Relaxed structures from a DFT study of an O vacancy holding one H in amorphous In-Ga-Zn oxide (In:Ga:Zn = 3:2:1)

They can include metastable forms and reference structures, such as a clean host or a free molecule. Learned potentials proposed many of the starting structures, and made any amorphous part.

A periodic cell (Ga24HIn36O101Zn12, charge +1), relaxed in r2SCAN:
174
Lattice="13.0706 0 0 0 13.0706 0 0 0 13.0706" pbc="T T T"
Ga 11.007 2.063 0.135
O 7.049 12.278 0.144
O 12.116 9.248 0.215
O 10.381 12.051 0.327
Ga 5.502 11.281 0.425
Zn 8.216 2.51 0.692
O 8.752 9.2 0.685
In 12.287 11.349 0.706
O 6.313 1.771 0.861
O 0.636 3.067 0.885
O 10.332 3.646 0.885
O 3.248 1.307 0.988
O 4.558 3.981 1.099
Ga 7.885 5.848 1.127
Zn 0.636 8.308 1.081
O 3.801 11.65 1.064
In 10.523 8.068 1.234
Zn 4.62 5.914 1.296
O 5.849 9.688 1.321
O 6.487 6.902 1.527
O 11.508 1.145 1.638
In 2.603 3.431 1.62
O 7.743 4.119 1.649
Ga 0.066 5.33 1.551
O 0.942 12.215 1.582
O 9.683 6.078 1.675
Ga 7.158 0.112 1.81
O 1.831 5.395 2.091
O 12.387 7.097 2.118
In 3.796 9.51 2.119
O 8.532 1.275 2.285
O 1.69 9.338 2.311
Ga 4.103 0.381 2.37
O 8.262 11.679 2.436
In 10.056 12.767 2.372
In 6.056 3.321 2.494
O 4.062 7.385 2.531
In 7.771 9.719 2.456
Ga 10.276 4.466 2.617
In 12.835 2.309 2.719
O 12.179 4.371 2.846
O 11.552 11.239 2.773
O 5.693 12.544 2.782
O 4.739 1.925 3.297
O 9.886 8.644 3.273
Ga 1.251 12.368 3.373
O 1.68 2.929 3.532
O 5.08 4.952 3.526
Zn 2.507 6.616 3.461
In 5.955 6.909 3.724
O 2.917 0.013 3.754
Ga 11.079 9.913 3.944
O 0.103 0.659 4.019
Ga 12.171 7.018 4.003
O 7.244 8.527 3.965
O 4.267 10.099 4.03
O 9.987 3.482 4.13
Ga 1.17 9.463 4.1
Zn 8.864 1.905 4.182
O 7.825 5.921 4.157
O 12.51 8.816 4.342
O 9.813 0.161 4.525
Ga 9.004 7.295 4.537
O 7.066 2.765 4.575
Zn 1.016 4.374 4.669
O 0.544 6.233 4.734
O 10.646 6.253 4.652
O 1.078 11.158 4.738
Zn 2.356 1.595 4.786
In 5.465 11.595 4.757
O 2.245 8.19 4.875
Ga 5.534 1.807 4.96
Ga 4.389 4.537 5.156
In 11.79 12.793 5.24
O 2.806 5.438 5.261
O 7.376 10.931 5.351
O 10.826 10.827 5.487
O 3.967 2.728 5.588
Zn 7.516 4.576 5.566
O 5.36 7.54 5.733
Zn 3.887 8.914 5.683
O 5.764 0.283 5.896
In 10.852 4.435 5.929
O 12.854 3.628 5.958
In 6.824 9.033 6.113
In 9.045 11.748 6.136
Ga 1.787 6.821 6.154
O 8.697 8.071 6.164
O 5.715 4.838 6.366
O 11.415 1.432 6.521
O 1.686 1.299 6.628
O 4.964 10.338 6.567
O 8.962 4.495 6.804
Ga 0.038 2.127 7.012
O 12.615 12.087 7.016
O 8.78 0.394 7.341
O 3.187 7.677 7.321
In 1.558 12.117 7.332
In 4.759 6.273 7.545
In 3.576 2.696 7.612
In 11.949 10.218 7.646
O 0.783 6.735 7.654
O 11.236 8.314 7.713
In 6.765 0.612 7.79
O 9.727 10.671 7.923
Ga 10.393 1.162 7.995
O 5.617 2.31 8.056
O 11.312 4.978 8.075
In 9.215 8.555 8.119
O 7.14 9.09 8.249
O 1.096 10.008 8.173
Ga 4.788 11.04 8.227
O 3.45 12.312 8.19
O 3.533 4.686 8.276
Zn 12.059 6.726 8.306
O 12.805 2.043 8.826
In 9.232 4.91 8.864
In 1.816 8.037 8.9
O 6.143 12.07 8.9
O 9.896 2.584 9.066
O 1.083 12.639 9.349
O 2.834 2.306 9.424
O 5.489 6.803 9.405
O 4.529 9.619 9.492
O 10.8 0.095 9.563
Ga 6.289 3.012 9.623
O 8.987 7.026 9.556
Ga 6.102 8.52 9.607
In 11.894 3.636 9.707
O 7.362 4.479 9.657
Zn 9.9 11.293 9.738
O 11.892 10.435 9.889
O 7.216 1.43 9.991
In 2.981 0.37 10.061
O 12.733 7.481 10.152
In 2.987 4.282 10.26
In 0.904 10.762 10.284
In 12.721 0.512 10.495
O 2.52 6.496 10.47
H 1.873 9.111 10.55
In 9.22 1.204 10.559
O 0.703 4.166 10.686
O 10.428 4.679 10.656
O 5.179 3.752 10.945
O 8.528 12.209 10.873
In 6.431 12.693 10.933
In 6.289 5.686 11.034
O 9.459 9.549 10.986
In 11.492 8.836 11.179
Ga 4.012 10.197 11.193
O 2.772 11.53 11.23
Ga 8.713 7.732 11.278
O 6.862 8.158 11.303
O 4.657 0.695 11.353
In 0.521 6.129 11.438
O 1.529 1.101 11.63
O 12.112 2.19 11.713
O 5.619 10.889 11.688
Ga 3.197 7.274 12.036
O 0.147 11.896 11.974
Ga 0.966 2.831 12.112
O 10.328 7.366 12.249
O 2.737 3.558 12.265
O 8.068 5.93 12.309
O 4.795 6.419 12.443
O 9.351 1.699 12.489
O 3.88 8.924 12.505
In 4.628 2.393 12.612
In 10.31 5.25 12.565
In 8.823 10.986 12.595
O 1.58 7.219 12.903
O 12.388 5.432 12.964
In 2.159 12.689 13.027
Zn 5.918 8.176 13.062

A periodic cell (Ga24HIn36O101Zn12, charge +1), relaxed in HSE06:
174
Lattice="13.0706 0 0 0 13.0706 0 0 0 13.0706" pbc="T T T"
Ga 10.992 2.074 0.132
O 12.108 9.245 0.214
O 7.041 12.252 0.171
O 10.363 12.059 0.327
Ga 5.485 11.272 0.411
Zn 8.178 2.48 0.683
O 8.763 9.219 0.7
In 12.265 11.351 0.675
O 6.28 1.758 0.868
O 0.664 3.037 0.886
O 10.326 3.664 0.867
O 3.245 1.306 0.982
O 4.52 3.976 1.112
Ga 7.882 5.838 1.104
Zn 0.636 8.31 1.065
O 3.81 11.667 1.076
In 10.513 8.064 1.239
Zn 4.631 5.913 1.297
O 5.829 9.686 1.313
O 6.492 6.894 1.523
O 0.932 12.189 1.539
O 11.476 1.167 1.638
O 7.698 4.112 1.606
Ga 0.064 5.341 1.559
In 2.593 3.414 1.655
O 9.67 6.072 1.677
Ga 7.15 0.083 1.833
O 1.824 5.382 2.097
O 12.379 7.093 2.117
In 3.814 9.506 2.16
O 8.517 1.257 2.276
O 1.723 9.299 2.306
Ga 4.095 0.384 2.369
In 7.756 9.719 2.44
In 10.051 12.76 2.377
In 6.034 3.317 2.482
O 8.255 11.67 2.47
Ga 10.281 4.46 2.599
O 4.078 7.384 2.552
In 12.832 2.298 2.7
O 11.523 11.211 2.721
O 12.177 4.354 2.828
O 5.687 12.581 2.836
O 4.705 1.949 3.3
O 9.891 8.62 3.273
Ga 1.227 12.37 3.331
O 5.101 4.959 3.531
Zn 2.508 6.614 3.461
O 1.652 2.922 3.551
O 2.878 0.031 3.719
In 5.971 6.919 3.725
Ga 11.077 9.911 3.922
O 0.049 0.63 3.961
Ga 12.173 7.023 4.003
O 7.218 8.562 3.956
O 4.281 10.123 4.044
O 9.962 3.516 4.126
Ga 1.168 9.456 4.081
Zn 8.869 1.913 4.159
O 7.82 5.947 4.188
O 12.509 8.817 4.316
O 9.827 0.171 4.516
Ga 9.023 7.296 4.543
O 7.05 2.763 4.564
Zn 0.979 4.37 4.687
O 0.549 6.241 4.729
O 10.661 6.262 4.678
O 1.059 11.151 4.673
Zn 2.335 1.578 4.804
In 5.485 11.602 4.78
Ga 5.524 1.806 4.942
O 2.244 8.201 4.882
Ga 4.377 4.543 5.138
In 11.797 12.78 5.243
O 2.796 5.434 5.265
O 10.809 10.838 5.444
O 7.373 10.954 5.406
O 3.964 2.729 5.612
Zn 7.502 4.575 5.578
O 5.38 7.551 5.74
Zn 3.896 8.922 5.684
O 5.75 0.302 5.906
In 10.831 4.452 5.935
O 12.808 3.617 5.968
O 8.699 8.095 6.149
In 6.832 9.045 6.112
In 9.068 11.741 6.135
Ga 1.794 6.831 6.151
O 5.677 4.836 6.376
O 11.411 1.378 6.547
O 1.579 1.201 6.571
O 4.968 10.349 6.572
O 8.958 4.517 6.821
Ga 0.014 2.11 7.012
O 12.617 12.012 6.989
O 3.197 7.677 7.32
O 8.785 0.366 7.35
In 1.536 12.161 7.352
In 4.785 6.312 7.547
In 3.771 2.815 7.643
O 0.797 6.759 7.654
O 11.244 8.303 7.695
In 11.971 10.189 7.683
In 6.785 0.603 7.779
O 9.751 10.656 7.92
Ga 10.388 1.142 8.015
O 5.75 2.352 8.07
O 11.308 4.979 8.085
In 9.23 8.55 8.094
O 7.162 9.086 8.241
O 1.107 10.006 8.207
Ga 4.777 11.056 8.224
O 3.424 12.301 8.211
O 3.583 4.745 8.332
Zn 12.076 6.726 8.32
O 12.796 2.046 8.831
In 9.247 4.927 8.876
In 1.834 8.046 8.895
O 6.125 12.099 8.894
O 9.897 2.558 9.085
O 2.877 2.314 9.348
O 5.535 6.819 9.398
O 1.069 12.653 9.359
O 4.553 9.633 9.485
O 10.8 0.078 9.583
O 9.016 7.045 9.55
Ga 6.127 8.541 9.607
Ga 6.367 3.005 9.681
In 11.89 3.631 9.703
O 7.4 4.493 9.693
Zn 9.897 11.267 9.744
O 11.905 10.399 9.902
In 2.971 0.394 10.046
O 7.239 1.411 10.033
O 12.714 7.458 10.181
In 2.97 4.269 10.262
In 0.903 10.774 10.283
In 12.715 0.514 10.507
O 2.513 6.492 10.468
In 9.232 1.17 10.574
H 1.882 9.102 10.55
O 0.697 4.162 10.691
O 10.44 4.674 10.659
O 8.512 12.19 10.882
In 6.418 12.695 10.926
O 5.217 3.74 10.962
In 6.283 5.686 11.031
O 9.479 9.55 11.014
In 11.494 8.82 11.195
Ga 4 10.205 11.172
O 2.757 11.533 11.234
O 4.65 0.71 11.329
Ga 8.717 7.734 11.273
O 6.88 8.195 11.301
In 0.531 6.122 11.443
O 1.541 1.1 11.617
O 12.121 2.178 11.727
O 5.593 10.917 11.678
Ga 3.196 7.275 12.021
O 0.12 11.906 11.953
Ga 0.971 2.822 12.114
O 2.747 3.54 12.23
O 8.06 5.949 12.294
O 10.32 7.363 12.266
O 4.794 6.418 12.437
O 9.347 1.723 12.477
O 3.891 8.917 12.46
In 4.614 2.389 12.613
In 10.328 5.257 12.556
In 8.823 10.986 12.598
O 1.587 7.211 12.896
O 12.402 5.425 12.966
Zn 5.907 8.169 13.049
In 2.164 12.694 13.019

A periodic cell (Ga24HIn36O101Zn12, net moment 1 μB), relaxed in r2SCAN:
174
Lattice="13.0706 0 0 0 13.0706 0 0 0 13.0706" pbc="T T T"
Zn 6.072 8.164 0.03
In 2.113 12.693 0.002
Ga 11.018 2.086 0.169
O 7.028 12.214 0.174
Ga 5.458 11.26 0.365
O 10.291 11.912 0.439
Zn 8.158 2.399 0.631
O 8.683 9.115 0.612
O 12.072 9.289 0.551
O 10.495 3.777 0.758
In 12.247 11.371 0.786
O 6.283 1.735 0.873
O 3.207 1.317 1.04
O 0.646 3.205 0.969
Ga 7.979 5.783 1.045
O 4.628 3.994 1.112
O 3.815 11.685 1.121
In 10.499 8.036 1.189
Zn 4.722 5.908 1.282
Zn 0.464 8.379 1.322
O 5.886 9.685 1.301
O 6.588 6.842 1.511
O 7.823 4.051 1.594
Ga 0.125 5.23 1.562
O 0.961 12.158 1.647
O 11.487 1.175 1.689
In 2.675 3.449 1.679
O 9.696 6.104 1.706
Ga 7.134 0.032 1.833
O 1.901 5.471 2.085
In 3.845 9.486 2.055
O 12.445 6.984 2.183
O 8.492 1.243 2.272
O 1.775 9.233 2.336
Ga 4.09 0.391 2.396
In 7.809 9.701 2.432
In 10.008 12.761 2.385
In 6.109 3.317 2.498
Ga 10.293 4.473 2.519
O 4.167 7.372 2.527
O 8.221 11.665 2.571
In 12.841 2.321 2.78
O 12.19 4.374 2.897
O 11.599 11.389 2.934
O 5.679 12.614 2.887
O 9.89 8.705 3.233
O 4.684 1.997 3.276
Ga 1.292 12.361 3.421
Zn 2.628 6.631 3.47
O 1.694 2.975 3.568
O 5.102 4.936 3.561
In 5.995 6.904 3.713
O 2.94 0.032 3.823
Ga 11.109 9.924 3.928
O 9.969 3.467 4.022
Ga 12.197 6.995 4.034
O 7.297 8.518 3.972
O 4.258 10.054 4.004
O 0.174 0.683 4.072
Ga 1.226 9.444 4.112
Zn 8.844 1.894 4.155
O 7.831 5.939 4.153
O 12.546 8.813 4.281
O 9.81 0.159 4.524
O 7.037 2.737 4.558
Ga 9 7.326 4.558
Zn 1.004 4.403 4.714
O 10.629 6.311 4.652
O 1.124 11.121 4.746
Zn 2.286 1.602 4.844
In 5.407 11.587 4.776
Ga 5.473 1.79 4.928
O 2.243 8.117 4.869
O 0.382 6.193 5.047
Ga 4.35 4.515 5.164
In 11.794 12.761 5.191
O 2.779 5.457 5.264
O 7.316 10.922 5.366
Zn 7.431 4.571 5.498
O 10.855 10.768 5.526
O 3.934 2.719 5.621
O 5.394 7.533 5.739
Zn 3.913 8.894 5.664
In 10.815 4.438 5.798
O 5.697 0.296 5.904
O 12.788 3.553 5.878
In 6.85 9.023 6.112
In 9.035 11.687 6.065
Ga 1.763 6.834 6.232
O 8.814 8.181 6.192
O 5.673 4.813 6.381
O 11.401 1.364 6.533
O 8.924 4.696 6.624
O 4.914 10.37 6.569
O 1.659 1.361 6.721
O 12.658 12.104 6.969
Ga 13.034 2.144 7.05
O 8.715 0.323 7.216
O 3.204 7.691 7.309
In 1.543 12.154 7.481
In 4.745 6.251 7.561
In 3.527 2.668 7.654
In 11.886 10.344 7.735
In 6.773 0.657 7.751
O 0.796 6.929 7.79
Ga 10.216 1.22 7.893
O 11.237 4.944 7.906
O 9.7 10.725 7.914
O 5.581 2.286 8.113
Zn 12.042 6.651 8.173
In 9.161 8.611 8.238
O 7.127 9.073 8.232
Ga 4.829 11.105 8.232
O 3.483 4.682 8.304
O 11.27 8.403 8.324
O 1.044 10.108 8.325
O 3.437 12.335 8.286
O 9.365 2.674 8.555
In 9.144 4.856 8.688
O 12.712 2.268 8.862
In 1.949 8.245 8.937
O 6.171 12.151 8.892
O 5.469 6.825 9.399
O 2.855 2.287 9.497
O 8.957 6.88 9.512
O 4.648 9.696 9.458
O 0.994 12.692 9.45
O 10.64 0.456 9.61
O 7.315 4.456 9.628
Ga 6.102 8.543 9.618
Ga 6.246 2.976 9.676
In 12.113 4.07 9.662
Zn 9.881 11.587 9.674
O 11.699 10.683 9.89
In 2.947 0.343 10.16
O 7.252 1.502 10.188
O 11.996 6.26 10.195
In 3.004 4.259 10.331
H 2.656 9.065 10.421
In 12.65 0.675 10.491
In 9.291 1.988 10.512
In 0.681 10.771 10.481
O 10.217 4.043 10.648
O 2.589 6.487 10.577
In 11.403 8.56 10.572
O 0.829 4.229 10.795
O 0.409 8.57 10.821
O 9.422 9.314 10.781
O 8.461 12.004 10.869
O 5.155 3.766 10.982
In 6.297 5.688 10.994
In 6.492 12.689 10.958
Ga 3.865 10.102 11.167
Ga 8.706 7.598 11.263
O 6.867 8.13 11.29
O 2.626 11.47 11.305
O 4.664 0.652 11.394
In 0.605 6.391 11.38
O 1.549 1.139 11.699
O 5.464 10.888 11.654
O 12.189 2.249 11.827
Ga 3.255 7.252 12.148
O 0.038 12.034 12.08
Ga 0.995 2.874 12.185
O 8.116 5.893 12.234
O 10.382 7.334 12.207
In 10.568 5.257 12.288
O 2.786 3.541 12.373
O 4.899 6.473 12.45
O 9.389 1.621 12.504
In 8.871 10.833 12.473
In 4.622 2.354 12.638
O 3.757 8.944 12.695
O 12.584 5.625 12.955

A periodic cell (Ga24HIn36O101Zn12, net moment 1 μB), relaxed in HSE06:
174
Lattice="13.0706 0 0 0 13.0706 0 0 0 13.0706" pbc="T T T"
Zn 6.122 8.146 0.034
Ga 11.026 2.113 0.189
O 7.023 12.201 0.211
Ga 5.453 11.254 0.363
O 10.276 11.9 0.44
Zn 8.109 2.351 0.61
O 8.684 9.119 0.625
O 12.054 9.274 0.576
O 10.531 3.821 0.744
In 12.23 11.352 0.761
O 6.241 1.729 0.881
O 3.194 1.311 1.029
O 0.668 3.191 0.973
Ga 7.985 5.76 1.019
O 4.595 3.998 1.118
O 3.828 11.698 1.132
In 10.485 8.022 1.191
Zn 4.73 5.911 1.278
Zn 0.466 8.349 1.291
O 5.876 9.675 1.291
O 7.789 4.032 1.545
O 6.603 6.821 1.519
Ga 0.148 5.22 1.567
O 0.951 12.138 1.606
O 11.46 1.203 1.71
In 2.674 3.422 1.71
O 9.673 6.107 1.733
Ga 7.127 13.068 1.869
O 1.912 5.442 2.106
In 3.853 9.475 2.064
O 12.449 6.961 2.184
O 8.477 1.216 2.262
O 1.793 9.184 2.315
Ga 4.074 0.391 2.387
In 7.804 9.695 2.423
In 10.004 12.75 2.381
In 6.088 3.321 2.476
Ga 10.316 4.487 2.51
O 4.187 7.372 2.539
O 8.217 11.646 2.61
In 12.845 2.311 2.775
O 12.204 4.358 2.891
O 11.58 11.371 2.889
O 5.67 12.661 2.941
O 9.89 8.687 3.233
O 4.634 2.03 3.258
Ga 1.267 12.355 3.383
Zn 2.638 6.627 3.468
O 1.674 2.958 3.588
O 5.125 4.941 3.572
In 6.011 6.913 3.714
O 2.904 0.043 3.791
Ga 11.111 9.921 3.903
O 0.132 0.655 4.033
O 9.954 3.498 4.01
Ga 12.2 6.99 4.031
O 7.287 8.543 3.971
O 4.279 10.054 3.997
Zn 8.847 1.91 4.118
Ga 1.222 9.426 4.078
O 7.824 5.964 4.197
O 12.542 8.806 4.255
O 9.815 0.167 4.513
O 7.013 2.729 4.533
Ga 9.012 7.335 4.557
Zn 0.974 4.391 4.73
O 10.639 6.316 4.673
O 1.124 11.1 4.679
In 5.408 11.576 4.785
Zn 2.258 1.575 4.866
Ga 5.449 1.788 4.88
O 2.244 8.12 4.864
O 0.386 6.195 5.044
Ga 4.344 4.52 5.154
In 11.785 12.761 5.194
O 2.773 5.448 5.267
O 7.298 10.947 5.433
Zn 7.416 4.569 5.51
O 10.834 10.778 5.481
O 3.936 2.719 5.644
O 5.413 7.546 5.748
Zn 3.919 8.899 5.659
In 10.795 4.447 5.798
O 5.651 0.308 5.88
O 12.744 3.541 5.892
In 6.861 9.029 6.116
In 9.05 11.682 6.054
Ga 1.768 6.838 6.219
O 8.814 8.189 6.186
O 5.642 4.812 6.397
O 11.382 1.317 6.568
O 8.917 4.651 6.638
O 4.895 10.389 6.577
O 1.567 1.276 6.683
O 12.663 12.036 6.923
Ga 13.005 2.122 7.052
O 8.705 0.3 7.218
O 3.207 7.691 7.298
In 1.514 12.209 7.495
In 4.766 6.289 7.566
In 6.756 0.617 7.665
In 3.714 2.77 7.684
O 0.803 6.953 7.779
In 11.892 10.342 7.765
Ga 10.188 1.213 7.916
O 11.226 4.958 7.91
O 9.716 10.716 7.903
O 5.705 2.287 8.16
Zn 12.053 6.659 8.181
In 9.173 8.604 8.219
O 7.148 9.079 8.227
Ga 4.809 11.124 8.238
O 11.273 8.409 8.335
O 1.034 10.128 8.348
O 3.406 12.328 8.306
O 3.54 4.729 8.352
O 9.334 2.657 8.587
In 9.147 4.848 8.692
O 12.689 2.265 8.863
In 1.948 8.279 8.9
O 6.142 12.199 8.888
O 2.88 2.299 9.425
O 5.509 6.854 9.391
O 8.979 6.887 9.497
O 4.668 9.721 9.471
O 0.97 12.709 9.458
O 10.625 0.454 9.631
In 12.133 4.077 9.636
Ga 6.127 8.574 9.624
Ga 6.321 2.966 9.748
O 7.338 4.474 9.654
Zn 9.866 11.576 9.675
O 11.695 10.682 9.895
In 2.931 0.371 10.142
O 12.017 6.254 10.205
In 3.002 4.247 10.341
O 7.281 1.549 10.402
H 2.664 9.028 10.379
In 12.632 0.671 10.507
In 9.325 2.002 10.544
In 0.673 10.778 10.476
O 10.26 4.043 10.646
O 2.6 6.459 10.604
In 11.412 8.563 10.578
O 0.83 4.215 10.785
O 0.398 8.579 10.842
O 9.456 9.298 10.82
O 8.42 11.946 10.865
O 5.166 3.774 10.989
In 6.281 5.696 10.986
In 6.485 12.711 10.958
Ga 3.869 10.132 11.162
Ga 8.714 7.582 11.251
O 6.894 8.181 11.286
O 2.607 11.469 11.298
O 4.646 0.673 11.367
In 0.63 6.395 11.364
O 1.556 1.132 11.686
O 5.452 10.937 11.651
O 12.204 2.23 11.852
Ga 3.273 7.28 12.13
O 0.014 12.035 12.064
Ga 1.002 2.866 12.185
O 8.074 5.923 12.218
O 10.379 7.303 12.22
O 2.792 3.519 12.349
In 10.655 5.257 12.26
O 9.416 1.645 12.524
O 4.913 6.504 12.45
In 8.871 10.818 12.472
In 4.61 2.35 12.634
O 3.736 8.974 12.663
O 12.642 5.632 12.952
In 2.11 12.691 13.059

A periodic cell (Ga24HIn36O101Zn12, charge -1), relaxed in r2SCAN:
174
Lattice="13.0706 0 0 0 13.0706 0 0 0 13.0706" pbc="T T T"
Ga 10.958 2.066 0.11
Zn 5.91 8.237 0.068
O 7.004 12.298 0.13
O 12.052 9.271 0.209
O 10.349 12.099 0.287
Ga 5.488 11.247 0.45
Zn 8.174 2.538 0.676
O 8.745 9.24 0.725
In 12.243 11.36 0.674
O 6.27 1.786 0.856
O 0.592 3.003 0.851
O 10.311 3.666 0.869
O 3.218 1.334 0.993
O 4.523 4.026 1.077
Ga 7.856 5.856 1.12
Zn 0.615 8.404 1.084
O 3.844 11.781 1.126
In 10.494 8.097 1.237
Zn 4.563 5.961 1.26
O 5.942 9.754 1.44
O 0.903 12.245 1.531
O 11.458 1.178 1.632
In 2.555 3.447 1.553
O 7.702 4.127 1.65
Ga 0.03 5.424 1.552
O 6.46 6.9 1.554
O 9.65 6.093 1.691
Ga 7.134 0.13 1.795
O 1.814 5.441 2.001
O 12.356 7.152 2.128
In 3.764 9.455 2.092
O 8.498 1.307 2.265
In 10.036 12.803 2.347
Ga 4.079 0.366 2.357
O 1.636 9.382 2.379
O 8.261 11.717 2.405
In 5.994 3.343 2.479
In 7.803 9.754 2.534
Ga 10.258 4.489 2.611
O 4.039 7.343 2.598
In 12.799 2.363 2.686
O 11.509 11.249 2.73
O 12.161 4.418 2.819
O 5.714 12.63 2.861
O 4.683 1.946 3.293
O 9.886 8.659 3.292
Ga 1.183 12.418 3.325
O 1.657 2.982 3.509
Zn 2.435 6.636 3.459
O 5.058 4.927 3.57
O 2.854 0.042 3.725
In 5.932 6.885 3.738
Ga 11.081 9.943 3.936
O 0.037 0.718 3.972
Ga 12.147 7.043 4.019
O 7.278 8.466 3.974
O 4.235 10.121 3.998
O 10.001 3.468 4.109
Zn 8.819 1.933 4.161
O 7.808 5.879 4.173
Ga 1.138 9.526 4.178
O 12.483 8.836 4.384
O 9.761 0.185 4.505
Ga 8.983 7.267 4.536
O 7.036 2.77 4.581
Zn 1.039 4.404 4.692
O 10.639 6.231 4.654
O 0.584 6.277 4.652
O 0.949 11.255 4.712
In 5.481 11.586 4.739
Zn 2.338 1.632 4.752
Ga 5.513 1.785 4.93
O 2.235 8.236 4.883
Ga 4.365 4.535 5.198
In 11.724 12.921 5.238
O 2.788 5.452 5.316
O 7.411 10.883 5.251
O 10.826 10.881 5.467
O 3.954 2.712 5.607
Zn 7.471 4.578 5.605
O 5.34 7.553 5.735
Zn 3.889 8.948 5.668
O 5.799 0.286 5.894
O 12.896 3.718 6.005
In 10.827 4.361 5.959
In 6.832 9.014 6.115
In 9.013 11.759 6.127
Ga 1.778 6.882 6.162
O 8.685 8.016 6.175
O 11.308 1.663 6.445
O 5.681 4.87 6.408
O 5.005 10.371 6.534
O 1.612 1.286 6.573
O 8.934 4.475 6.824
Ga 0.002 2.157 6.986
O 12.395 12.342 7.101
In 1.426 12.139 7.245
O 8.815 0.402 7.337
O 3.169 7.754 7.323
O 0.947 10.071 7.4
In 11.871 10.278 7.506
In 3.595 2.674 7.634
In 4.677 6.295 7.584
O 0.748 6.88 7.639
O 11.222 8.318 7.684
In 6.812 0.679 7.786
O 9.662 10.661 7.88
Ga 10.471 1.155 8.002
O 5.644 2.354 8.062
O 11.29 4.944 8.107
In 9.224 8.52 8.118
O 3.39 12.339 8.116
O 7.174 9.079 8.235
Ga 4.775 11.12 8.18
O 3.517 4.652 8.29
Zn 12.035 6.718 8.322
In 1.668 8.451 8.699
O 12.688 1.947 8.783
In 9.208 4.89 8.894
O 6.138 12.143 8.854
O 9.855 2.547 9.067
O 1.055 12.456 9.346
O 2.807 2.232 9.414
O 5.489 6.851 9.393
O 4.647 9.77 9.457
O 10.752 0.061 9.573
O 8.982 7.007 9.577
Ga 6.095 8.579 9.594
Ga 6.279 3.025 9.662
In 11.849 3.573 9.741
O 7.321 4.511 9.681
Zn 9.88 11.251 9.715
O 11.832 10.412 9.795
In 2.933 0.262 10.028
O 7.171 1.43 10.036
O 12.506 7.312 10.198
In 2.955 4.215 10.288
In 0.903 10.58 10.352
In 12.686 0.37 10.476
In 9.181 1.169 10.555
O 0.631 4.069 10.704
O 10.341 4.562 10.701
O 2.522 6.231 10.661
H 3.328 8.533 10.763
O 8.474 12.177 10.852
In 6.367 12.633 10.919
O 5.15 3.744 10.974
In 6.222 5.735 11.045
O 9.429 9.548 10.996
In 11.467 8.826 11.148
O 4.594 0.636 11.345
Ga 8.672 7.735 11.285
O 6.834 8.19 11.313
Ga 3.972 10.011 11.286
O 2.774 11.416 11.307
In 0.559 6.113 11.415
O 1.486 1.007 11.589
O 12.066 2.083 11.69
O 5.574 10.812 11.731
O 0.09 11.811 11.93
Ga 3.181 7.427 12
Ga 0.916 2.736 12.088
O 2.698 3.432 12.276
O 8.021 5.941 12.312
O 10.268 7.38 12.277
O 4.785 6.54 12.447
O 9.295 1.708 12.48
In 4.596 2.352 12.607
In 10.315 5.284 12.557
In 8.789 10.994 12.6
O 1.505 7.446 12.795
O 12.392 5.462 12.956
O 3.892 9.03 13.019
In 2.197 12.666 13.018
